Relaxed surfaces of ScYCu2S4 (Pm)

Miller indices refer to the conventional cell with roughly a = 6.0 Å, b = 3.8 Å, c = 6.7 Å, beta = 90.2°. A slab's termination, or an adsorbate's site, needn't be the most stable one. Unless it was free, the lattice is the bulk crystal's, which may come from another functional.

A (100) slab (12 Cu, 24 S, 6 Sc and 6 Y atoms), relaxed in r2SCAN with the first 24 atoms held:
48
Lattice="6.6301 0 0 0 7.6454 0 0 0 33.511" pbc="T T F"
Cu 5.535 1.911 13.697
Cu 5.535 5.734 13.697
Cu 2.192 0 13.766
Cu 2.192 3.823 13.766
S 4.453 0 14.477
S 1.064 1.911 14.535
S 4.453 3.823 14.477
S 1.064 5.734 14.535
Sc 0.005 0 16.11
Y 3.315 1.911 16.14
Sc 0.005 3.823 16.11
Y 3.315 5.734 16.14
S 2.097 0 17.543
S 5.629 1.911 17.469
S 2.097 3.823 17.543
S 5.629 5.734 17.469
Cu 5.524 1.911 19.745
Cu 5.524 5.734 19.745
Cu 2.182 0 19.814
Cu 2.182 3.823 19.814
S 4.443 0 20.524
S 4.443 3.823 20.524
S 1.053 1.911 20.583
S 1.053 5.734 20.583
Cu 5.541 1.933 8.096
Cu 2.194 3.837 8.085
S 4.426 3.822 8.404
S 4.525 0.019 8.524
S 1.084 1.931 8.467
S 1.026 5.683 8.54
Y 3.332 5.779 10.017
Sc 0.009 7.592 10.012
Y 3.312 1.886 10.126
Sc 0.017 3.863 10.076
S 5.649 1.903 11.441
S 5.612 5.737 11.445
S 2.127 3.857 11.517
S 2.095 7.62 11.512
Sc 6.621 0.035 22.093
Sc 6.614 3.767 22.146
Y 3.317 5.704 22.108
Y 3.287 1.951 22.161
S 5.61 1.876 23.579
S 2.083 3.818 23.637
S 5.554 5.749 23.662
S 2.194 0.011 23.759
Cu 4.446 0.023 24.051
Cu 1.09 5.753 24.052

A (100) slab (6 Cu, 12 S, 3 Sc and 3 Y atoms), relaxed in r2SCAN with the first 8 atoms held:
24
Lattice="3.8227 0 0 0 6.6301 0 0 0 31.2405" pbc="T T F"
Cu 1.911 5.535 13.697
Cu 0 2.192 13.766
S 1.911 1.064 14.535
S 0 4.453 14.477
Sc 0 0.005 16.11
Y 1.911 3.315 16.14
S 0 2.097 17.543
S 1.911 5.629 17.469
Cu 0 2.216 8.072
Cu 1.911 5.545 8.056
S 1.911 1.106 8.27
S 0 4.443 8.272
Sc 0 0.024 10.079
Y 1.911 3.32 10.154
S 1.911 5.661 11.394
S 0 2.097 11.495
Cu 1.911 5.52 19.811
Cu 0 2.186 19.873
S 1.911 1.069 20.549
S 0 4.429 20.5
Sc 0 0.011 22.331
Y 1.911 3.301 22.341
S 1.911 5.63 23.542
S 0 2.089 23.635

A (10-1) slab (6 Cu, 12 S, 3 Sc and 3 Y atoms), relaxed in r2SCAN with the first 8 atoms held:
24
Lattice="3.8227 0 0 0 8.9816 0 0 0 27.2319" pbc="T T F"
S 0 0.321 12.114
Cu 1.911 1.645 12.266
Y 1.911 7.34 12.577
S 0 5.495 12.795
S 1.911 2.677 14.339
Cu 0 4.029 14.53
Sc 0 0.834 14.79
S 1.911 8.156 15.118
S 0 4.314 7.668
S 0 0.531 8.127
Cu 1.911 5.38 8.131
Y 1.911 2.273 8.231
S 1.911 6.788 9.867
Cu 0 8.215 9.987
Sc 0 4.924 10.336
S 1.911 3.243 10.672
S 0 5.218 16.545
Cu 1.911 6.645 16.815
Y 1.911 3.231 17.098
S 0 1.4 17.264
Cu 0 8.468 18.364
Sc 0 5.674 19.037
S 1.911 7.499 18.969
S 1.911 4.115 19.589

A (111) slab (8 Cu, 16 S, 4 Sc and 4 Y atoms), relaxed in r2SCAN with the first 16 atoms held:
32
Lattice="7.1542 0 0 2.0524 7.3728 0 0 0 25.1997" pbc="T T F"
S 4.214 2.691 10.556
S 5.303 6.554 10.686
Sc 2.042 1.4 10.915
Y 3.095 5.083 10.932
S 6.843 0.111 11.149
S 7.82 3.745 11.088
Cu 6.138 2.249 11.693
Cu 7.222 5.944 11.738
S 2.172 1.277 13.461
S 3.261 5.141 13.592
Y 1.052 3.67 13.838
Sc 2.052 7.359 13.821
S 5.777 2.331 13.994
S 6.853 6.071 14.054
Cu 4.095 0.836 14.599
Cu 5.18 4.531 14.644
S 5.25 0.641 7.403
S 6.221 4.094 7.522
Y 5.287 6.476 8.027
Sc 4.222 2.781 8.063
Cu 2.169 7.331 8.075
Cu 1.138 3.639 8.216
S 2.829 5.141 8.166
S 1.799 1.481 8.33
Sc 7.074 5.991 16.499
S 2.135 7.243 16.483
Y 6.101 2.261 16.614
S 1.159 3.754 16.639
Cu 4.263 6.743 16.743
Cu 3.26 3.093 16.779
S 3.803 0.899 16.966
S 4.897 4.637 17

A (10-2) slab (8 Cu, 16 S, 4 Sc and 4 Y atoms), relaxed in r2SCAN with the first 16 atoms held:
32
Lattice="3.8227 0 0 0 13.803 0 0 0 25.1824" pbc="T T F"
S 0 13.563 10.555
S 1.911 6.83 10.709
Y 1.911 1.576 10.946
Sc 0 8.507 10.935
S 0 3.582 11.142
S 1.911 10.397 11.105
Cu 1.911 4.786 11.714
Cu 0 11.614 11.723
S 0 8.259 13.46
S 1.911 1.526 13.614
Sc 0 3.202 13.84
Y 1.911 10.075 13.851
S 1.911 5.092 14.01
S 0 12.081 14.047
Cu 0 6.31 14.628
Cu 1.911 13.285 14.618
S 0 5.124 7.44
S 1.911 12.114 7.596
Cu 0 2.961 8.01
Y 1.911 6.769 8.065
Sc 0 13.621 8.067
S 1.911 1.759 8.175
S 0 8.808 8.366
Cu 1.911 10.099 8.624
S 0 3.007 16.512
Sc 0 11.788 16.517
Y 1.911 4.848 16.607
S 1.911 10.081 16.635
Cu 0 0.817 16.74
Cu 1.911 7.881 16.795
S 0 6.73 16.973
S 1.911 13.486 16.996
